Relaxed structures: NiAu2Zn

One point defect at a time was put into NiAu2Zn: Zn vacancy; Au-on-Zn antisite; Ni-on-Au antisite. The perfect cell has 32 atoms. Its lattice was held, and the atoms relaxed.

NiAu2Zn (P4/mmm), relaxed in r2SCAN+rVV10:
{"group": "P4/mmm", "cell": {"a": 3.94, "c": 3.722}, "sites": [["Au", "2e", 0, 0.5, 0.5], ["Ni", "1a", 0, 0, 0], ["Zn", "1c", 0.5, 0.5, 0]]}

A neutral Zn vacancy in NiAu2Zn (P4/mmm), 32-atom cell, relaxed in r2SCAN:
{"group": "I4/mmm", "cell": {"a": 7.918, "c": 14.963}, "sites": [["Au", "16n", 0, 0.2463, 0.382], ["Au", "16n", 0, 0.251, 0.1285], ["Ni", "8f", 0.25, 0.25, 0.25], ["Ni", "8h", 0.2399, 0.2399, 0], ["Zn", "2a", 0, 0, 0], ["Zn", "4c", 0, 0.5, 0], ["Zn", "4d", 0, 0.5, 0.25], ["Zn", "4e", 0, 0, 0.2551]]}

A neutral Zn vacancy in NiAu2Zn (P4/mmm), 32-atom cell, relaxed in PBEsol:
{"group": "I4/mmm", "cell": {"a": 7.839, "c": 14.973}, "sites": [["Au", "16n", 0, 0.2465, 0.3815], ["Au", "16n", 0, 0.2509, 0.128], ["Ni", "8f", 0.25, 0.25, 0.25], ["Ni", "8h", 0.2411, 0.2411, 0], ["Zn", "2a", 0, 0, 0], ["Zn", "4c", 0, 0.5, 0], ["Zn", "4d", 0, 0.5, 0.25], ["Zn", "4e", 0, 0, 0.2547]]}

A neutral Zn vacancy in NiAu2Zn (P4/mmm), 32-atom cell, relaxed in r2SCAN+rVV10:
{"group": "I4/mmm", "cell": {"a": 7.88, "c": 14.889}, "sites": [["Au", "16n", 0, 0.2462, 0.3821], ["Au", "16n", 0, 0.2511, 0.1283], ["Ni", "8f", 0.25, 0.25, 0.25], ["Ni", "8h", 0.2403, 0.2403, 0], ["Zn", "2a", 0, 0, 0], ["Zn", "4c", 0, 0.5, 0], ["Zn", "4d", 0, 0.5, 0.25], ["Zn", "4e", 0, 0, 0.255]]}

A neutral Au-on-Zn antisite in NiAu2Zn (P4/mmm), 32-atom cell, relaxed in r2SCAN:
{"group": "I4/mmm", "cell": {"a": 7.918, "c": 14.963}, "sites": [["Au", "2b", 0, 0, 0.5], ["Au", "16n", 0, 0.2491, 0.1238], ["Au", "16n", 0, 0.2539, 0.3707], ["Ni", "8f", 0.25, 0.25, 0.25], ["Ni", "8h", 0.2499, 0.2499, 0.5], ["Zn", "2a", 0, 0, 0], ["Zn", "4c", 0, 0.5, 0], ["Zn", "4d", 0, 0.5, 0.25], ["Zn", "4e", 0, 0, 0.249]]}

A neutral Au-on-Zn antisite in NiAu2Zn (P4/mmm), 32-atom cell, relaxed in PBEsol:
{"group": "I4/mmm", "cell": {"a": 7.839, "c": 14.973}, "sites": [["Au", "2b", 0, 0, 0.5], ["Au", "16n", 0, 0.2492, 0.1241], ["Au", "16n", 0, 0.2535, 0.3712], ["Ni", "8f", 0.25, 0.25, 0.25], ["Ni", "8h", 0.25, 0.25, 0], ["Zn", "2a", 0, 0, 0], ["Zn", "4c", 0, 0.5, 0], ["Zn", "4d", 0, 0.5, 0.25], ["Zn", "4e", 0, 0, 0.2492]]}

A neutral Au-on-Zn antisite in NiAu2Zn (P4/mmm), 32-atom cell, relaxed in r2SCAN+rVV10:
{"group": "I4/mmm", "cell": {"a": 7.88, "c": 14.889}, "sites": [["Au", "2b", 0, 0, 0.5], ["Au", "16n", 0, 0.2491, 0.1239], ["Au", "16n", 0, 0.2538, 0.3708], ["Ni", "8f", 0.25, 0.25, 0.25], ["Ni", "8h", 0.2498, 0.2498, 0.5], ["Zn", "2a", 0, 0, 0], ["Zn", "4c", 0, 0.5, 0], ["Zn", "4d", 0, 0.5, 0.25], ["Zn", "4e", 0, 0, 0.2491]]}

A neutral Ni-on-Au antisite in NiAu2Zn (P4/mmm), 32-atom cell, relaxed in r2SCAN:
{"group": "Immm", "cell": {"a": 7.918, "b": 7.918, "c": 14.963}, "sites": [["Au", "2b", 0, 0.5, 0.5], ["Au", "2c", 0, 0, 0.5], ["Au", "2d", 0, 0.5, 0], ["Au", "4i", 0, 0, 0.2538], ["Au", "4j", 0, 0.5, 0.2467], ["Au", "8k", 0.25, 0.25, 0.25], ["Au", "8n", 0.2429, 0.2434, 0], ["Ni", "2a", 0, 0, 0], ["Ni", "8m", 0.2429, 0, 0.124], ["Ni", "8m", 0.2497, 0, 0.3769], ["Zn", "8l", 0, 0.2341, 0.1223], ["Zn", "8l", 0, 0.2522, 0.376]]}

A neutral Ni-on-Au antisite in NiAu2Zn (P4/mmm), 32-atom cell, relaxed in PBEsol:
{"group": "Immm", "cell": {"a": 7.839, "b": 7.839, "c": 14.973}, "sites": [["Au", "2b", 0, 0.5, 0.5], ["Au", "2c", 0, 0, 0.5], ["Au", "2d", 0, 0.5, 0], ["Au", "4i", 0, 0, 0.2532], ["Au", "4j", 0, 0.5, 0.2473], ["Au", "8k", 0.25, 0.25, 0.25], ["Au", "8n", 0.2434, 0.2436, 0], ["Ni", "2a", 0, 0, 0], ["Ni", "8m", 0.2439, 0, 0.124], ["Ni", "8m", 0.2499, 0.5, 0.1233], ["Zn", "8l", 0, 0.236, 0.1225], ["Zn", "8l", 0, 0.2518, 0.3759]]}

A neutral Ni-on-Au antisite in NiAu2Zn (P4/mmm), 32-atom cell, relaxed in r2SCAN+rVV10:
{"group": "Immm", "cell": {"a": 7.88, "b": 7.88, "c": 14.889}, "sites": [["Au", "2b", 0, 0.5, 0.5], ["Au", "2c", 0, 0, 0.5], ["Au", "2d", 0, 0.5, 0], ["Au", "4i", 0, 0, 0.2537], ["Au", "4j", 0, 0.5, 0.247], ["Au", "8k", 0.25, 0.25, 0.25], ["Au", "8n", 0.2431, 0.2435, 0], ["Ni", "2a", 0, 0, 0], ["Ni", "8m", 0.2431, 0, 0.124], ["Ni", "8m", 0.2499, 0, 0.3769], ["Zn", "8l", 0, 0.2349, 0.1224], ["Zn", "8l", 0, 0.2521, 0.376]]}
